Relaxed surfaces of ZnGeAs2 (Pbam)

Miller indices refer to the conventional cell with roughly a = 13.8 Å, b = 6.7 Å, c = 4.0 Å. A slab's termination, or an adsorbate's site, needn't be the most stable one. Unless it was free, the lattice is the bulk crystal's, which may come from another functional.

A (100) slab (8 As, 4 Ge and 4 Zn atoms), relaxed in r2SCAN+rVV10:
16
Lattice="3.9704 0 0 0 6.5898 0 0 0 25.4591" pbc="T T F"
As 0 4.652 6.742
Zn 0 2.368 7.457
As 1.985 1.179 8.054
Ge 1.985 5.286 8.084
Ge 1.985 2.054 10.339
As 1.985 4.496 10.39
Zn 0 5.331 11.422
As 0 1.226 11.537
As 0 5.364 13.922
Zn 0 1.258 14.037
As 1.985 2.094 15.069
Ge 1.985 4.536 15.12
Ge 1.985 1.304 17.375
As 1.985 5.411 17.405
Zn 0 4.222 18.002
As 0 1.938 18.717
